Relaxed structures: P63/mmc ScTe(10-13) on P-1 Nb2Se9(010)

2 cells of ScTe(10-13) on 2 of Nb2Se9(010), with [1-210] along [100]; the film is strained by +0.9% and −4.2% in the plane and +1.0% along its normal. The learned potential PET-MAD placed the film on the substrate, for up to three pairs of terminations. DFT then relaxed up to 6 Å on each side of the interface, with the rest of the substrate held and the rest of the film rigid, and the same atoms of each slab alone.

The interface (24 Nb, 40 Sc, 108 Se and 40 Te atoms), relaxed in r2SCAN+rVV10:
212
Lattice="8.2038 0 0 1.2698 16.891 0 0 0 53.76" pbc="T T F"
Se 5.919 2.755 7.161
Se 6.554 11.2 7.161
Se 3.917 5.504 7.956
Se 4.552 13.949 7.956
Se 7.97 2.734 8.266
Se 8.605 11.179 8.266
Nb 6.361 4.61 8.808
Nb 6.996 13.055 8.808
Se 6.463 7.165 9.067
Se 7.098 15.611 9.067
Se 2.561 4.487 9.604
Se 3.196 12.932 9.604
Se 8.48 5.777 9.672
Se 2.05 7.987 9.667
Se 9.115 14.222 9.672
Se 2.685 16.432 9.667
Se 3.445 0.721 9.756
Se 4.08 9.166 9.756
Nb 4.154 6.569 10.384
Nb 4.789 15.014 10.384
Se 5.459 4.1 10.964
Se 6.094 12.545 10.964
Se 6.905 1.44 11.944
Se 1.066 2.545 11.851
Se 7.54 9.886 11.944
Se 1.701 10.991 11.851
Nb 2.346 0.197 12.05
Nb 2.981 8.642 12.05
Se 5.186 7.364 12.741
Se 5.821 15.81 12.741
Se 3.545 2.414 12.812
Se 3.222 6.121 12.82
Se 4.179 10.859 12.812
Se 3.857 14.567 12.82
Se 8.697 8.066 12.935
Se 9.332 16.511 12.935
Se 7.018 4.42 14.069
Se 7.653 12.866 14.069
Nb 8.126 2.039 14.211
Nb 8.761 10.485 14.211
Se 2.498 1.209 14.567
Se 3.132 9.655 14.567
Se 0.849 4.329 15.182
Se 1.484 12.774 15.182
Se 6.041 1.082 15.527
Se 6.676 9.527 15.527
Se 4.393 4.202 16.142
Se 5.028 12.647 16.142
Nb 6.968 3.372 16.498
Nb 7.603 11.817 16.498
Se 8.076 0.99 16.639
Se 8.711 9.436 16.639
Se 7.032 5.791 17.774
Se 7.667 14.236 17.774
Se 3.346 2.997 17.897
Se 4.303 7.735 17.889
Se 3.981 11.443 17.897
Se 4.938 16.18 17.889
Se 2.339 6.492 17.968
Se 2.974 14.938 17.968
Se 8.226 3.973 18.735
Nb 4.53 5.217 18.681
Se 8.861 12.418 18.735
Nb 5.165 13.663 18.681
Se 5.815 2.858 18.87
Se 6.45 11.303 18.87
Se 1.404 1.2 20.107
Se 2.039 9.646 20.107
Se 7.197 0.085 20.243
Se 7.831 8.531 20.243
Nb 3.324 7.286 20.297
Nb 3.958 15.732 20.297
Se 5.515 6.011 21.009
Se 6.149 14.457 21.009
Se 3.873 1.061 21.081
Se 3.551 4.769 21.089
Se 4.508 9.506 21.081
Se 4.186 13.214 21.089
Se 0.822 6.713 21.204
Se 1.456 15.158 21.204
Se 7.346 3.068 22.338
Se 7.981 11.513 22.338
Nb 0.251 0.686 22.48
Nb 0.886 9.132 22.48
Se 3.461 8.302 22.836
Se 4.096 16.747 22.836
Se 1.178 2.976 23.451
Se 1.813 11.422 23.451
Se 7.004 8.175 23.796
Se 7.639 16.62 23.796
Se 4.721 2.849 24.411
Se 5.356 11.294 24.411
Nb 7.296 2.019 24.766
Nb 7.931 10.464 24.766
Se 0.836 8.083 24.908
Se 1.47 16.529 24.908
Se 7.36 4.438 26.043
Se 7.995 12.883 26.043
Se 3.674 1.644 26.166
Se 2.673 5.142 26.185
Se 4.631 6.382 26.157
Se 4.309 10.09 26.166
Se 5.266 14.828 26.157
Se 3.282 13.673 26.635
Nb 4.876 3.84 26.933
Nb 5.506 12.291 26.913
Se 0.393 2.626 26.96
Se 0.99 11.056 26.995
Se 6.724 9.907 27.086
Se 6.284 1.565 27.193
Se 3.386 16.846 28.285
Nb 3.614 5.868 28.545
Se 7.918 7.013 28.783
Se 2.518 8.358 28.816
Nb 4.679 14.453 28.838
Se 6.777 12.831 29.033
Se 6.277 16.526 29.095
Se 8.422 15.5 29.158
Se 3.835 3.321 29.273
Se 5.759 4.66 29.347
Se 1.124 5.218 29.349
Se 4.695 11.824 29.359
Se 4.714 7.892 29.599
Nb 2.295 16.648 30.424
Se 2.501 14.091 30.659
Nb 1.254 7.316 30.904
Se 5.875 14.493 31.356
Sc 8.323 14.832 31.762
Se 7.202 0.604 31.926
Se 7.361 8.135 31.991
Se 2.616 0.717 32.121
Se 2.329 5.462 32.312
Se 2.633 9.012 32.322
Sc 3.899 15.013 32.684
Te 8.295 12.256 33.381
Te 4.199 12.201 33.467
Sc 8.742 9.38 33.734
Sc 4.185 9.53 34.317
Sc 6.831 0.736 34.457
Sc 2.719 0.734 34.702
Te 4.732 2.769 34.731
Sc 2.577 4.823 34.678
Te 1.912 15.539 34.744
Te 6.098 15.571 34.725
Te 0.623 2.741 34.836
Te 4.667 6.765 35.068
Sc 6.75 4.682 35.197
Te 8.683 6.798 35.228
Sc 2.133 12.716 35.379
Sc 6.231 12.745 35.379
Te 6.473 10.005 36.111
Te 2.218 10.04 36.274
Sc 2.576 7.369 37.153
Sc 6.596 7.37 37.211
Te 4.162 13.371 37.477
Te 8.251 13.381 37.489
Te 6.882 0.545 37.604
Sc 6.13 15.491 37.648
Te 2.77 0.566 37.674
Sc 2.055 15.465 37.657
Sc 0.663 2.521 37.803
Sc 4.787 2.508 37.778
Te 2.676 4.587 37.907
Te 6.764 4.578 38.022
Sc 4.38 10.588 38.232
Sc 8.402 10.607 38.279
Te 4.543 7.918 39.111
Te 8.645 7.918 39.111
Sc 0.581 5.23 39.998
Sc 4.683 5.23 39.998
Te 2.292 11.252 40.292
Te 6.393 11.252 40.292
Sc 4.264 13.32 40.472
Sc 8.366 13.32 40.472
Te 2.149 15.298 40.531
Te 6.251 15.298 40.531
Sc 2.867 0.388 40.591
Sc 6.969 0.388 40.591
Te 0.74 2.451 40.771
Te 4.842 2.451 40.771
Sc 2.45 8.476 41.065
Sc 6.552 8.476 41.065
Te 2.608 5.739 42.016
Te 6.71 5.739 42.016
Sc 2.775 3.011 42.955
Sc 6.877 3.011 42.955
Te 4.485 9.026 43.082
Te 8.587 9.026 43.082
Te 4.385 12.998 43.264
Te 8.486 12.998 43.264
Te 3.014 0.171 43.486
Te 7.116 0.171 43.486
Sc 2.303 14.956 43.511
Sc 6.404 14.956 43.511
Sc 2.379 11.047 43.619
Sc 6.481 11.047 43.619
Sc 0.525 6.23 44.079
Sc 4.627 6.23 44.079
Te 0.703 3.527 45.004
Te 4.805 3.527 45.004
Sc 0.964 0.769 45.299
Sc 5.066 0.769 45.299
Sc 4.526 9.077 45.886
Sc 8.628 9.077 45.886
Sc 4.441 13.04 46.031
Sc 8.542 13.04 46.031
Te 2.525 6.989 46.078
Te 6.627 6.989 46.078
Te 2.365 15.062 46.494
Te 6.467 15.062 46.494
Te 2.429 11.04 46.601
Te 6.53 11.04 46.601

The strained slab of P63/mmc ScTe(10-13) alone (40 Sc and 40 Te atoms), relaxed in r2SCAN+rVV10:
80
Lattice="8.2038 0 0 1.2698 16.891 0 0 0 26.88" pbc="T T F"
Sc 4.508 14.45 6.487
Sc 7.705 14.531 6.48
Te 4.161 11.746 6.824
Te 8.282 11.864 6.904
Te 0.618 2.692 7.932
Te 2.005 15.485 7.897
Te 4.734 2.58 8.072
Sc 4.494 9.433 8.338
Sc 8.312 9.452 8.329
Te 6.066 15.619 8.479
Sc 6.93 0.703 8.649
Te 0.502 6.645 8.585
Te 4.613 6.621 8.591
Sc 2.603 0.744 8.664
Sc 2.643 4.481 8.834
Sc 6.729 4.491 8.823
Sc 6.132 12.695 8.835
Sc 2.171 12.707 8.872
Te 2.291 10.06 9.944
Te 6.394 10.177 10.165
Sc 2.521 7.337 10.724
Sc 6.634 7.364 10.667
Sc 0.673 2.592 10.963
Te 4.137 13.397 11.046
Te 8.276 13.371 11.026
Sc 2.02 15.524 10.959
Sc 4.75 2.596 11.089
Sc 6.18 15.477 11.319
Te 2.762 0.593 11.442
Te 6.886 0.628 11.438
Te 2.651 4.574 11.641
Te 6.769 4.584 11.626
Sc 4.259 10.584 11.941
Sc 8.507 10.576 11.956
Te 4.538 7.845 12.765
Te 8.64 7.845 12.765
Sc 0.576 5.157 13.653
Sc 4.678 5.157 13.653
Te 2.287 11.178 13.947
Te 6.389 11.178 13.947
Sc 4.26 13.246 14.127
Sc 8.362 13.246 14.127
Sc 2.862 0.315 14.246
Sc 6.964 0.315 14.246
Te 2.144 15.224 14.186
Te 6.246 15.224 14.186
Te 0.735 2.377 14.425
Te 4.837 2.377 14.425
Sc 2.446 8.403 14.719
Sc 6.547 8.403 14.719
Te 2.604 5.665 15.67
Te 6.706 5.665 15.67
Sc 2.771 2.937 16.61
Sc 6.872 2.937 16.61
Te 4.481 8.952 16.737
Te 8.583 8.952 16.737
Te 4.38 12.925 16.919
Te 8.482 12.925 16.919
Te 3.01 0.098 17.141
Te 7.112 0.098 17.141
Sc 2.298 14.883 17.166
Sc 6.4 14.883 17.166
Sc 2.375 10.974 17.274
Sc 6.477 10.974 17.274
Sc 0.52 6.156 17.733
Sc 4.622 6.156 17.733
Te 0.698 3.454 18.659
Te 4.8 3.454 18.659
Sc 0.959 0.696 18.954
Sc 5.061 0.696 18.954
Sc 4.521 9.004 19.541
Sc 8.623 9.004 19.541
Te 2.52 6.915 19.733
Te 6.622 6.915 19.733
Sc 4.436 12.967 19.685
Sc 8.538 12.967 19.685
Te 2.36 14.989 20.148
Te 6.462 14.989 20.148
Te 2.424 10.967 20.256
Te 6.526 10.967 20.256

The interface (24 Nb, 40 Sc, 108 Se and 40 Te atoms), relaxed in r2SCAN+rVV10:
212
Lattice="8.2038 0 0 1.2698 16.891 0 0 0 53.76" pbc="T T F"
Se 5.919 2.755 7.132
Se 6.554 11.2 7.132
Se 3.917 5.504 7.928
Se 4.552 13.949 7.928
Se 7.97 2.734 8.237
Se 8.605 11.179 8.237
Nb 6.361 4.61 8.78
Nb 6.996 13.055 8.78
Se 6.463 7.165 9.039
Se 7.098 15.611 9.039
Se 2.561 4.487 9.576
Se 8.48 5.777 9.644
Se 2.05 7.987 9.639
Se 3.196 12.932 9.576
Se 9.115 14.222 9.644
Se 2.685 16.432 9.639
Se 3.445 0.721 9.728
Se 4.08 9.166 9.728
Nb 4.154 6.569 10.356
Nb 4.789 15.014 10.356
Se 5.459 4.1 10.935
Se 6.094 12.545 10.935
Se 1.066 2.545 11.822
Se 1.701 10.991 11.822
Se 6.905 1.44 11.916
Se 7.54 9.886 11.916
Nb 2.346 0.197 12.021
Nb 2.981 8.642 12.021
Se 5.186 7.364 12.712
Se 5.821 15.81 12.712
Se 3.545 2.414 12.783
Se 3.222 6.121 12.792
Se 4.179 10.859 12.783
Se 3.857 14.567 12.792
Se 8.697 8.066 12.906
Se 9.332 16.511 12.906
Se 7.018 4.42 14.041
Se 7.653 12.866 14.041
Nb 8.126 2.039 14.183
Nb 8.761 10.485 14.183
Se 2.498 1.209 14.538
Se 3.132 9.655 14.538
Se 0.849 4.329 15.153
Se 1.484 12.774 15.153
Se 6.041 1.082 15.499
Se 6.676 9.527 15.499
Se 4.393 4.202 16.113
Se 5.028 12.647 16.113
Nb 6.968 3.372 16.469
Nb 7.603 11.817 16.469
Se 8.076 0.99 16.611
Se 8.711 9.436 16.611
Se 7.032 5.791 17.745
Se 7.667 14.236 17.745
Se 3.346 2.997 17.868
Se 2.339 6.492 17.94
Se 4.303 7.735 17.86
Se 3.981 11.443 17.868
Se 2.974 14.938 17.94
Se 4.938 16.18 17.86
Se 8.226 3.973 18.706
Nb 4.53 5.217 18.653
Se 8.861 12.418 18.706
Nb 5.165 13.663 18.653
Se 5.815 2.858 18.842
Se 6.45 11.303 18.842
Se 1.404 1.2 20.079
Se 2.039 9.646 20.079
Se 7.197 0.085 20.215
Se 7.831 8.531 20.215
Nb 3.324 7.286 20.268
Nb 3.958 15.732 20.268
Se 5.515 6.011 20.981
Se 6.149 14.457 20.981
Se 3.873 1.061 21.052
Se 3.551 4.769 21.061
Se 4.508 9.506 21.052
Se 4.186 13.214 21.061
Se 0.822 6.713 21.175
Se 1.456 15.158 21.175
Se 7.346 3.068 22.31
Se 7.981 11.513 22.31
Nb 0.251 0.686 22.451
Nb 0.886 9.132 22.451
Se 3.461 8.302 22.807
Se 4.096 16.747 22.807
Se 1.178 2.976 23.422
Se 1.813 11.422 23.422
Se 7.004 8.175 23.767
Se 7.639 16.62 23.767
Se 4.721 2.849 24.382
Se 5.356 11.294 24.382
Nb 7.296 2.019 24.738
Nb 7.931 10.464 24.738
Se 0.836 8.083 24.88
Se 1.47 16.529 24.88
Se 7.36 4.438 26.014
Se 7.995 12.883 26.014
Se 3.674 1.644 26.137
Se 4.631 6.382 26.129
Se 4.309 10.09 26.137
Se 5.266 14.828 26.129
Se 2.657 5.15 26.248
Se 3.29 13.596 26.272
Nb 4.854 3.865 26.92
Nb 5.533 12.3 26.907
Se 0.329 2.619 26.983
Se 0.989 11.072 26.982
Se 6.104 1.488 27.085
Se 6.882 10.007 27.13
Se 2.237 8.316 28.097
Se 2.237 0.015 28.448
Nb 3.594 5.932 28.597
Nb 4.289 14.302 28.565
Se 8.733 15.181 28.595
Se 7.426 6.809 28.805
Se 5.16 8.064 28.955
Se 3.773 3.346 29.213
Se 6.541 13.21 29.23
Se 5.786 4.657 29.307
Se 4.641 11.795 29.303
Se 1.091 5.269 29.487
Se 2.001 13.731 29.727
Nb 1.227 7.732 30.159
Se 4.716 16.276 30.385
Nb 1.875 16.383 30.396
Se 6.622 0.741 30.489
Se 1.309 1.953 31.016
Se 7.489 9.327 31.161
Se 3.299 6.354 31.324
Sc 4.904 8.482 31.42
Se 2.669 9.788 31.363
Se 4.681 13.011 32.63
Sc 3.092 1.183 32.689
Sc 7.528 1.421 32.742
Sc 0.834 9.946 33.104
Te 2.354 16.074 33.335
Te 5.207 3.239 33.52
Te 6.628 16.289 33.591
Sc 3.271 5.403 33.771
Te 1.206 3.403 33.938
Sc 7.171 5.228 34.127
Te 0.999 7.299 34.095
Te 5.252 7.442 34.164
Sc 6.512 13.517 34.233
Sc 2.87 13.404 34.311
Te 2.859 10.716 35.135
Te 6.972 10.772 35.086
Sc 3.014 8.072 36.099
Sc 7.227 8.098 36.142
Te 8.789 14.052 36.287
Te 4.687 14.094 36.421
Te 3.302 1.204 36.481
Te 7.42 1.253 36.513
Sc 6.704 16.187 36.531
Sc 2.527 16.171 36.558
Sc 5.298 3.171 36.669
Sc 1.234 3.167 36.812
Te 3.225 5.27 36.845
Te 7.288 5.255 36.936
Sc 4.897 11.278 37.145
Sc 8.994 11.271 37.172
Te 5.074 8.602 38.032
Te 0.991 8.613 38.077
Sc 1.131 5.923 38.899
Sc 5.233 5.923 38.899
Te 2.842 11.944 39.193
Te 6.944 11.944 39.193
Sc 4.815 14.012 39.373
Sc 8.916 14.012 39.373
Te 2.699 15.99 39.432
Te 6.801 15.99 39.432
Sc 3.417 1.081 39.492
Sc 7.519 1.081 39.492
Te 1.29 3.143 39.672
Te 5.392 3.143 39.672
Sc 3 9.169 39.966
Sc 7.102 9.169 39.966
Te 3.14 6.479 40.853
Te 7.242 6.479 40.853
Sc 3.344 3.75 41.624
Sc 7.446 3.75 41.624
Te 0.919 9.72 41.998
Te 5.021 9.72 41.998
Te 4.906 13.689 42.167
Te 9.008 13.689 42.167
Sc 2.814 15.686 42.438
Sc 6.916 15.686 42.438
Te 3.524 0.917 42.538
Te 7.626 0.917 42.538
Sc 2.912 11.711 42.635
Sc 7.014 11.711 42.635
Sc 1.061 6.944 42.934
Sc 5.163 6.944 42.934
Te 1.292 4.154 43.536
Te 5.394 4.154 43.536
Sc 1.44 1.512 44.748
Sc 5.542 1.512 44.748
Sc 0.945 9.741 44.805
Sc 5.047 9.741 44.805
Sc 4.954 13.607 44.944
Sc 9.056 13.607 44.944
Te 3.075 7.583 45.05
Te 7.177 7.583 45.05
Sc 3.341 4.742 45.276
Sc 7.442 4.742 45.276
Te 2.872 15.594 45.395
Te 6.974 15.594 45.395
Te 2.952 11.626 45.615
Te 7.054 11.626 45.615
Te 3.475 2.285 46.625
Te 7.577 2.285 46.625

The strained slab of P63/mmc ScTe(10-13) alone (40 Sc and 40 Te atoms), relaxed in r2SCAN+rVV10:
80
Lattice="8.2038 0 0 1.2698 16.891 0 0 0 26.88" pbc="T T F"
Te 1.21 3.275 6.768
Te 5.286 3.346 6.84
Sc 5.532 10.179 6.9
Sc 8.65 10.396 6.948
Te 2.521 16.191 6.927
Te 6.645 16.158 6.948
Te 1.058 7.446 7.248
Te 5.208 7.353 7.29
Sc 3.304 1.307 7.399
Sc 7.368 1.333 7.39
Sc 3.136 5.24 7.557
Sc 7.381 5.209 7.558
Sc 7.031 13.363 7.749
Sc 2.514 13.524 7.957
Te 3.018 10.777 8.168
Te 6.994 10.929 9.121
Sc 7.219 8.129 9.307
Sc 3.075 8.202 9.353
Sc 1.211 3.342 9.79
Sc 5.347 3.319 9.849
Te 4.715 14.099 9.802
Te 8.815 14.153 9.947
Sc 6.67 16.236 9.912
Sc 2.627 16.251 9.895
Te 7.442 1.324 10.173
Te 3.328 1.367 10.179
Te 3.217 5.361 10.348
Te 7.331 5.356 10.361
Sc 1.202 11.303 10.445
Sc 4.629 11.29 10.57
Te 0.997 8.601 11.434
Te 5.101 8.581 11.434
Sc 1.143 5.901 12.391
Sc 5.244 5.901 12.391
Te 2.853 11.922 12.685
Te 6.955 11.922 12.685
Sc 4.826 13.99 12.865
Sc 8.928 13.99 12.865
Te 2.711 15.968 12.924
Te 6.812 15.968 12.924
Sc 3.429 1.059 12.984
Sc 7.53 1.059 12.984
Te 1.302 3.121 13.164
Te 5.403 3.121 13.164
Sc 3.012 9.147 13.457
Sc 7.114 9.147 13.457
Te 3.152 6.457 14.345
Te 7.254 6.457 14.345
Sc 3.356 3.728 15.115
Sc 7.457 3.728 15.115
Te 0.93 9.698 15.49
Te 5.032 9.698 15.49
Te 4.918 13.667 15.659
Te 9.02 13.667 15.659
Sc 2.826 15.664 15.93
Sc 6.928 15.664 15.93
Te 3.535 0.895 16.029
Te 7.637 0.895 16.029
Sc 2.924 11.689 16.126
Sc 7.026 11.689 16.126
Sc 1.073 6.922 16.425
Sc 5.175 6.922 16.425
Te 1.303 4.132 17.027
Te 5.405 4.132 17.027
Sc 1.452 1.49 18.239
Sc 5.554 1.49 18.239
Sc 0.957 9.719 18.297
Sc 5.059 9.719 18.297
Sc 4.966 13.585 18.435
Sc 9.068 13.585 18.435
Te 3.087 7.561 18.541
Te 7.189 7.561 18.541
Sc 3.352 4.721 18.768
Sc 7.454 4.721 18.768
Te 2.883 15.572 18.886
Te 6.985 15.572 18.886
Te 2.964 11.604 19.106
Te 7.066 11.604 19.106
Te 3.487 2.263 20.116
Te 7.589 2.263 20.116

The interface (24 Nb, 40 Sc, 108 Se and 40 Te atoms), relaxed in r2SCAN+rVV10:
212
Lattice="8.2038 0 0 1.2698 16.891 0 0 0 53.76" pbc="T T F"
Se 5.919 2.755 7.174
Se 6.554 11.2 7.174
Se 3.917 5.504 7.97
Se 4.552 13.949 7.97
Se 7.97 2.734 8.279
Se 8.605 11.179 8.279
Nb 6.361 4.61 8.822
Nb 6.996 13.055 8.822
Se 6.463 7.165 9.081
Se 7.098 15.611 9.081
Se 2.561 4.487 9.618
Se 3.196 12.932 9.618
Se 8.48 5.777 9.686
Se 2.05 7.987 9.681
Se 9.115 14.222 9.686
Se 2.685 16.432 9.681
Se 3.445 0.721 9.77
Se 4.08 9.166 9.77
Nb 4.154 6.569 10.398
Nb 4.789 15.014 10.398
Se 5.459 4.1 10.977
Se 6.094 12.545 10.977
Se 1.066 2.545 11.864
Se 1.701 10.991 11.864
Se 6.905 1.44 11.958
Se 7.54 9.886 11.958
Nb 2.346 0.197 12.063
Nb 2.981 8.642 12.063
Se 3.545 2.414 12.826
Se 3.222 6.121 12.834
Se 5.186 7.364 12.754
Se 4.179 10.859 12.826
Se 3.857 14.567 12.834
Se 5.821 15.81 12.754
Se 8.697 8.066 12.949
Se 9.332 16.511 12.949
Se 7.018 4.42 14.083
Se 7.653 12.866 14.083
Nb 8.126 2.039 14.225
Nb 8.761 10.485 14.225
Se 2.498 1.209 14.58
Se 3.132 9.655 14.58
Se 0.849 4.329 15.195
Se 1.484 12.774 15.195
Se 6.041 1.082 15.541
Se 6.676 9.527 15.541
Se 4.393 4.202 16.156
Se 5.028 12.647 16.156
Nb 6.968 3.372 16.511
Nb 7.603 11.817 16.511
Se 8.076 0.99 16.653
Se 8.711 9.436 16.653
Se 7.032 5.791 17.788
Se 7.667 14.236 17.788
Se 3.346 2.997 17.911
Se 4.303 7.735 17.902
Se 3.981 11.443 17.911
Se 4.938 16.18 17.902
Se 2.339 6.492 17.982
Se 2.974 14.938 17.982
Se 8.226 3.973 18.748
Nb 4.53 5.217 18.695
Se 8.861 12.418 18.748
Nb 5.165 13.663 18.695
Se 5.815 2.858 18.884
Se 6.45 11.303 18.884
Se 1.404 1.2 20.121
Se 2.039 9.646 20.121
Se 7.197 0.085 20.257
Nb 3.324 7.286 20.31
Se 7.831 8.531 20.257
Nb 3.958 15.732 20.31
Se 5.515 6.011 21.023
Se 6.149 14.457 21.023
Se 3.873 1.061 21.095
Se 3.551 4.769 21.103
Se 4.508 9.506 21.095
Se 4.186 13.214 21.103
Se 0.822 6.713 21.218
Se 1.456 15.158 21.218
Se 7.346 3.068 22.352
Se 7.981 11.513 22.352
Nb 0.251 0.686 22.494
Nb 0.886 9.132 22.494
Se 3.461 8.302 22.849
Se 4.096 16.747 22.849
Se 1.178 2.976 23.464
Se 1.813 11.422 23.464
Se 7.004 8.175 23.81
Se 7.639 16.62 23.81
Se 4.721 2.849 24.425
Se 5.356 11.294 24.425
Nb 7.296 2.019 24.78
Nb 7.931 10.464 24.78
Se 0.836 8.083 24.922
Se 1.47 16.529 24.922
Se 7.36 4.438 26.056
Se 7.995 12.883 26.056
Se 3.674 1.644 26.179
Se 4.631 6.382 26.171
Se 4.309 10.09 26.179
Se 3.294 13.584 26.156
Se 5.266 14.828 26.171
Se 2.659 5.216 26.603
Nb 5.466 12.303 26.933
Se 0.353 2.619 27.012
Nb 4.903 3.853 26.955
Se 0.968 11.053 27.022
Se 6.159 1.505 27.109
Se 6.76 9.952 27.157
Se 3.1 16.761 28.304
Nb 4.142 14.332 28.53
Se 2.624 8.44 28.601
Se 8.324 15.641 28.648
Nb 3.995 5.969 28.795
Se 5.341 16.677 29.065
Se 6.103 4.464 29.21
Se 4.359 11.773 29.245
Se 6.292 13.077 29.34
Se 4.08 3.346 29.357
Se 1.468 13.835 29.383
Se 5.71 7.946 29.681
Se 8.02 6.618 30.083
Se 1.893 5.318 30.477
Nb 1.758 16.198 30.491
Se 7.364 1.558 30.839
Nb 2.008 7.815 30.8
Se 1.592 1.748 31.003
Se 3.841 14.88 31.106
Se 4.419 6.703 31.254
Se 8.177 9.291 32.088
Se 3.618 9.582 32.218
Te 5.799 12.37 33.252
Te 1.629 12.502 33.316
Sc 6.486 1.685 33.472
Sc 5.961 9.496 33.468
Sc 3.767 14.376 33.537
Te 1.545 16.374 33.522
Te 5.744 16.537 33.486
Sc 2.248 1.635 33.583
Te 4.302 3.651 33.647
Sc 7.722 14.38 33.652
Te 8.396 3.746 33.76
Sc 1.742 9.663 33.913
Te 2.008 6.956 34.832
Te 6.101 6.99 34.836
Sc 2.218 4.279 35.733
Sc 6.28 4.294 35.715
Te 7.906 10.239 36.064
Te 3.842 10.253 36.083
Sc 1.715 12.335 36.216
Sc 5.828 12.318 36.192
Te 3.742 14.301 36.392
Te 7.824 14.288 36.415
Sc 5.759 16.281 36.417
Sc 1.621 16.246 36.459
Te 2.344 1.463 36.576
Te 6.469 1.483 36.557
Sc 4.029 7.465 36.855
Sc 8.144 7.459 36.861
Te 4.221 4.777 37.736
Te 8.316 4.773 37.729
Sc 0.267 2.095 38.629
Sc 4.369 2.095 38.629
Te 1.978 8.116 38.922
Te 6.08 8.116 38.922
Sc 3.95 10.184 39.103
Sc 8.052 10.184 39.103
Te 1.835 12.162 39.162
Te 5.937 12.162 39.162
Sc 3.823 14.144 39.222
Sc 7.925 14.144 39.222
Te 1.696 16.206 39.401
Te 5.798 16.206 39.401
Sc 2.136 5.341 39.695
Sc 6.238 5.341 39.695
Te 2.276 2.651 40.583
Te 6.378 2.651 40.583
Sc 3.744 16.806 41.367
Sc 7.846 16.806 41.367
Te 4.16 5.914 41.724
Te 8.262 5.914 41.724
Te 4.039 9.862 41.89
Te 8.141 9.862 41.89
Sc 1.943 11.874 42.092
Sc 6.045 11.874 42.092
Te 3.927 13.983 42.326
Te 8.029 13.983 42.326
Sc 2.052 7.892 42.471
Sc 6.154 7.892 42.471
Sc 4.305 3.126 42.646
Sc 8.407 3.126 42.646
Te 0.418 0.333 43.279
Te 4.52 0.333 43.279
Sc 4.192 5.957 44.537
Sc 8.294 5.957 44.537
Sc 1.865 14.624 44.575
Sc 5.967 14.624 44.575
Te 2.212 3.815 44.747
Te 6.313 3.815 44.747
Sc 4.111 9.633 44.665
Sc 8.213 9.633 44.665
Sc 2.462 1.023 44.979
Sc 6.564 1.023 44.979
Te 2.03 11.67 45.093
Te 6.132 11.67 45.093
Te 2.101 7.76 45.48
Te 6.203 7.76 45.48
Te 3.89 15.633 46.543
Te 7.992 15.633 46.543
Sc 4.074 12.923 46.554
Sc 8.176 12.923 46.554

The strained slab of P63/mmc ScTe(10-13) alone (40 Sc and 40 Te atoms), relaxed in r2SCAN+rVV10:
80
Lattice="8.2038 0 0 1.2698 16.891 0 0 0 26.88" pbc="T T F"
Te 1.586 16.246 6.724
Te 5.686 16.246 6.724
Te 1.645 12.208 6.814
Te 5.75 12.206 6.815
Te 4.319 3.401 7.272
Te 8.42 3.4 7.271
Sc 3.671 14.25 7.266
Sc 7.772 14.254 7.267
Sc 2.318 1.325 7.445
Sc 6.42 1.324 7.445
Sc 1.808 9.606 7.981
Sc 5.881 9.602 7.983
Te 2.007 6.873 8.316
Te 6.111 6.872 8.317
Sc 2.218 4.204 9.261
Sc 6.322 4.203 9.262
Sc 1.63 16.254 9.742
Sc 5.729 16.254 9.742
Te 3.836 10.238 9.812
Te 7.94 10.231 9.8
Sc 1.714 12.338 9.792
Sc 5.824 12.338 9.792
Te 3.729 14.299 10.038
Te 7.83 14.303 10.04
Te 2.351 1.404 10.239
Te 6.453 1.403 10.239
Sc 4.036 7.404 10.418
Sc 8.139 7.4 10.419
Te 4.231 4.702 11.299
Te 8.333 4.7 11.3
Sc 0.273 2.026 12.247
Sc 4.375 2.026 12.247
Te 1.984 8.047 12.541
Te 6.086 8.047 12.541
Sc 3.957 10.115 12.721
Sc 8.059 10.115 12.721
Te 1.842 12.093 12.78
Te 5.943 12.093 12.78
Sc 3.829 14.075 12.84
Sc 7.931 14.075 12.84
Te 1.702 16.137 13.02
Te 5.804 16.137 13.02
Sc 2.143 5.272 13.313
Sc 6.245 5.272 13.313
Te 2.283 2.582 14.201
Te 6.385 2.582 14.201
Sc 3.751 16.737 14.985
Sc 7.853 16.737 14.985
Te 4.167 5.845 15.342
Te 8.269 5.845 15.342
Te 4.046 9.793 15.509
Te 8.148 9.793 15.509
Sc 1.95 11.805 15.71
Sc 6.051 11.805 15.71
Te 3.933 13.914 15.944
Te 8.035 13.914 15.944
Sc 2.059 7.823 16.089
Sc 6.161 7.823 16.089
Sc 4.312 3.057 16.265
Sc 8.414 3.057 16.265
Te 0.425 0.264 16.897
Te 4.526 0.264 16.897
Sc 4.198 5.888 18.156
Sc 8.3 5.888 18.156
Sc 1.871 14.555 18.193
Sc 5.973 14.555 18.193
Sc 4.117 9.565 18.284
Sc 8.219 9.565 18.284
Te 2.218 3.746 18.366
Te 6.32 3.746 18.366
Sc 2.469 0.954 18.598
Sc 6.571 0.954 18.598
Te 2.037 11.601 18.711
Te 6.139 11.601 18.711
Te 2.108 7.691 19.098
Te 6.21 7.691 19.098
Sc 4.081 12.854 20.172
Sc 8.183 12.854 20.172
Te 3.896 15.564 20.161
Te 7.998 15.564 20.161
